Relaxed crystal structures

Tm4Ni2InGe4 (C2/m), relaxed in r2SCAN:
{"group": "C2/m", "cell": {"a": 15.243, "b": 4.168, "c": 6.927, "beta": 108.68}, "sites": [["Tm", "4i", 0.3441, 0, 0.0624], ["Tm", "4i", 0.4072, 0, 0.6071], ["Ni", "4i", 0.2167, 0, 0.6453], ["In", "2a", 0, 0, 0], ["Ge", "4i", 0.0651, 0, 0.6631], ["Ge", "4i", 0.203, 0, 0.2695]]}

Nb2Ni3Ge (P63/mmc), relaxed in PBEsol:
{"group": "P6_3/mmc", "cell": {"a": 4.844, "c": 7.695}, "sites": [["Nb", "4f", "1/3", "2/3", 0.0602], ["Ge", "2a", 0, 0, 0], ["Ni", "6h", 0.8289, 0.6578, 0.25]]}

V5NiGe2 (I4/mcm), relaxed in r2SCAN:
{"group": "I4/mcm", "cell": {"a": 9.58, "c": 4.659}, "sites": [["V", "16k", 0.074, 0.219, 0], ["V", "4b", 0, 0.5, 0.25], ["Ni", "4a", 0, 0, 0.25], ["Ge", "8h", 0.1647, 0.6647, 0]]}

V5NiGe2 (I4/mcm), relaxed in PBEsol:
{"group": "I4/mcm", "cell": {"a": 9.472, "c": 4.611}, "sites": [["V", "16k", 0.0728, 0.2194, 0], ["V", "4b", 0, 0.5, 0.25], ["Ni", "4a", 0, 0, 0.25], ["Ge", "8h", 0.1658, 0.6658, 0]]}

Mo5NiGe2 (I4/mcm), relaxed in PBEsol:
{"group": "I4/mcm", "cell": {"a": 9.747, "c": 4.817}, "sites": [["Mo", "16k", 0.0712, 0.2226, 0], ["Mo", "4b", 0, 0.5, 0.25], ["Ni", "4a", 0, 0, 0.25], ["Ge", "8h", 0.1711, 0.6711, 0]]}

Mo5NiGe2 (I4/mcm), relaxed in r2SCAN:
{"group": "I4/mcm", "cell": {"a": 9.8, "c": 4.84}, "sites": [["Mo", "16k", 0.0709, 0.2228, 0], ["Mo", "4b", 0, 0.5, 0.25], ["Ni", "4a", 0, 0, 0.25], ["Ge", "8h", 0.1711, 0.6711, 0]]}

Ta2Co2NiGe (Cmcm), relaxed in r2SCAN:
{"group": "Cmcm", "cell": {"a": 4.889, "b": 8.365, "c": 7.642}, "sites": [["Ta", "8f", 0, 0.3346, 0.0603], ["Ge", "4a", 0, 0, 0], ["Ni", "4c", 0, 0.8314, 0.25], ["Co", "8g", 0.7422, 0.0873, 0.25]]}

Ta2Co2NiGe (Cmcm), relaxed in PBEsol:
{"group": "Cmcm", "cell": {"a": 4.861, "b": 8.327, "c": 7.591}, "sites": [["Ta", "8f", 0, 0.3345, 0.0602], ["Ge", "4a", 0, 0, 0], ["Ni", "4c", 0, 0.8301, 0.25], ["Co", "8g", 0.7423, 0.0866, 0.25]]}
